Relaxed structures from a DFT study of CH2NH adsorbed on Rh(111)

They can include metastable forms and reference structures, such as a clean host or a free molecule. Learned potentials proposed many of the starting structures, and made any amorphous part.

A slab (CH3NRh64), relaxed in rev-vdW-DF2 with the first 32 atoms held:
69
Lattice="10.7803 0 0 -5.3901 9.336 0 0 0 22.5" pbc="T T F"
Rh 0 1.556 6
Rh 2.695 1.556 6
Rh 5.39 1.556 6
Rh 8.085 1.556 6
Rh -1.347 3.89 6
Rh 1.347 3.89 6
Rh 4.043 3.89 6
Rh 6.738 3.89 6
Rh -2.695 6.224 6
Rh 0 6.224 6
Rh 2.695 6.224 6
Rh 5.39 6.224 6
Rh -4.043 8.558 6
Rh -1.348 8.558 6
Rh 1.348 8.558 6
Rh 4.043 8.558 6
Rh 1.347 0.778 8.2
Rh 4.043 0.778 8.2
Rh 6.738 0.778 8.2
Rh 9.433 0.778 8.2
Rh 0 3.112 8.2
Rh 2.695 3.112 8.2
Rh 5.39 3.112 8.2
Rh 8.085 3.112 8.2
Rh -1.347 5.446 8.2
Rh 1.347 5.446 8.2
Rh 4.043 5.446 8.2
Rh 6.738 5.446 8.2
Rh -2.695 7.78 8.2
Rh 0 7.78 8.2
Rh 2.695 7.78 8.2
Rh 5.39 7.78 8.2
Rh 8.068 0.002 10.363
Rh 10.777 0.002 10.355
Rh 1.339 2.34 10.37
Rh 4.034 2.334 10.367
Rh 6.725 2.341 10.37
Rh 9.422 2.348 10.363
Rh -2.696 4.688 10.389
Rh -0.009 4.68 10.369
Rh 2.686 4.673 10.362
Rh 5.386 4.675 10.367
Rh -4.04 7.005 10.372
Rh -1.352 7.004 10.362
Rh 1.332 7.004 10.368
Rh 4.032 7.006 10.37
Rh -2.696 9.332 10.373
Rh -0.018 9.326 10.39
Rh -0.02 1.564 12.529
Rh 2.68 1.57 12.535
Rh 5.372 1.554 12.534
Rh 8.073 1.563 12.53
Rh -1.355 3.875 12.525
Rh 1.346 3.884 12.533
Rh 4.04 3.891 12.529
Rh 6.73 3.906 12.534
Rh 2.699 6.228 12.533
Rh 5.37 6.23 12.535
Rh -4.104 8.593 12.513
Rh 1.356 8.57 12.526
Rh 4.026 8.57 12.528
Rh -2.701 6.243 12.618
Rh 0.048 6.195 12.626
Rh -1.367 8.552 12.62
N -1.851 7.29 14.168
C -0.647 6.592 14.542
H -2.461 7.642 14.916
H -0.84 5.646 15.073
H 0.077 7.229 15.076

A slab (CH3NRh64), relaxed in rev-vdW-DF2 with the first 32 atoms held:
69
Lattice="10.7803 0 0 -5.3901 9.336 0 0 0 22.5" pbc="T T F"
Rh 0 1.556 6
Rh 2.695 1.556 6
Rh 5.39 1.556 6
Rh 8.085 1.556 6
Rh -1.347 3.89 6
Rh 1.347 3.89 6
Rh 4.043 3.89 6
Rh 6.738 3.89 6
Rh -2.695 6.224 6
Rh 0 6.224 6
Rh 2.695 6.224 6
Rh 5.39 6.224 6
Rh -4.043 8.558 6
Rh -1.348 8.558 6
Rh 1.348 8.558 6
Rh 4.043 8.558 6
Rh 1.347 0.778 8.2
Rh 4.043 0.778 8.2
Rh 6.738 0.778 8.2
Rh 9.433 0.778 8.2
Rh 0 3.112 8.2
Rh 2.695 3.112 8.2
Rh 5.39 3.112 8.2
Rh 8.085 3.112 8.2
Rh -1.347 5.446 8.2
Rh 1.347 5.446 8.2
Rh 4.043 5.446 8.2
Rh 6.738 5.446 8.2
Rh -2.695 7.78 8.2
Rh 0 7.78 8.2
Rh 2.695 7.78 8.2
Rh 5.39 7.78 8.2
Rh 2.687 0.004 10.363
Rh 5.382 0.002 10.365
Rh 8.074 0.006 10.363
Rh 10.771 0.006 10.354
Rh -1.354 2.35 10.378
Rh 1.341 2.34 10.365
Rh 4.034 2.336 10.363
Rh 6.734 2.338 10.367
Rh -2.683 4.66 10.389
Rh -0.004 4.667 10.362
Rh 2.673 4.659 10.392
Rh 5.384 4.666 10.37
Rh -1.35 7.003 10.366
Rh 1.332 6.998 10.382
Rh 4.029 6.996 10.358
Rh 6.737 6.993 10.357
Rh -0.004 1.501 12.5
Rh 2.698 1.547 12.534
Rh 5.386 1.564 12.532
Rh 8.068 1.557 12.532
Rh 4.037 3.89 12.535
Rh 6.725 3.888 12.536
Rh 2.707 6.236 12.525
Rh 5.375 6.228 12.527
Rh -2.753 6.262 12.524
Rh -4.061 8.559 12.522
Rh -1.371 8.588 12.529
Rh 1.347 8.576 12.53
Rh 4.032 8.556 12.525
Rh 1.376 3.881 12.614
Rh -0.018 6.285 12.575
Rh -1.35 3.908 12.661
N 0.099 3.889 14.217
C -0.608 5.077 14.362
H 0.049 6.033 14.442
H -0.064 3.146 14.904
H -1.393 5.128 15.127

A slab (CH3NRh64), relaxed in rev-vdW-DF2 with the first 32 atoms held:
69
Lattice="10.7803 0 0 -5.3901 9.336 0 0 0 22.5" pbc="T T F"
Rh 0 1.556 6
Rh 2.695 1.556 6
Rh 5.39 1.556 6
Rh 8.085 1.556 6
Rh -1.347 3.89 6
Rh 1.347 3.89 6
Rh 4.043 3.89 6
Rh 6.738 3.89 6
Rh -2.695 6.224 6
Rh 0 6.224 6
Rh 2.695 6.224 6
Rh 5.39 6.224 6
Rh -4.043 8.558 6
Rh -1.348 8.558 6
Rh 1.348 8.558 6
Rh 4.043 8.558 6
Rh 1.347 0.778 8.2
Rh 4.043 0.778 8.2
Rh 6.738 0.778 8.2
Rh 9.433 0.778 8.2
Rh 0 3.112 8.2
Rh 2.695 3.112 8.2
Rh 5.39 3.112 8.2
Rh 8.085 3.112 8.2
Rh -1.347 5.446 8.2
Rh 1.347 5.446 8.2
Rh 4.043 5.446 8.2
Rh 6.738 5.446 8.2
Rh -2.695 7.78 8.2
Rh 0 7.78 8.2
Rh 2.695 7.78 8.2
Rh 5.39 7.78 8.2
Rh -0.002 0.006 10.372
Rh 2.688 0 10.366
Rh 8.086 0.01 10.359
Rh 1.339 2.341 10.365
Rh 4.033 2.336 10.364
Rh 6.732 2.343 10.366
Rh -1.353 2.361 10.402
Rh -2.699 4.674 10.371
Rh -0.014 4.669 10.366
Rh 2.685 4.673 10.362
Rh 5.383 4.673 10.353
Rh -4.021 6.993 10.411
Rh -1.361 7 10.368
Rh 1.337 7.006 10.354
Rh 4.049 7.009 10.359
Rh -0.012 9.335 10.362
Rh 5.371 1.546 12.53
Rh 8.07 1.548 12.528
Rh -0.01 1.568 12.538
Rh 2.683 1.559 12.533
Rh 1.358 3.893 12.534
Rh 4.021 3.894 12.525
Rh 6.676 3.857 12.503
Rh 2.686 6.235 12.522
Rh 5.34 6.239 12.526
Rh 0.048 6.26 12.489
Rh -4.054 8.577 12.544
Rh -1.359 8.573 12.53
Rh 1.344 8.569 12.526
Rh 4.031 8.567 12.531
Rh -1.356 3.869 12.629
Rh -2.742 6.229 12.714
N -1.766 5.082 14.253
H 6.992 4.65 14.72
C -3.032 5.45 14.666
H -1.004 5.587 14.721
H -3.119 6.226 15.436
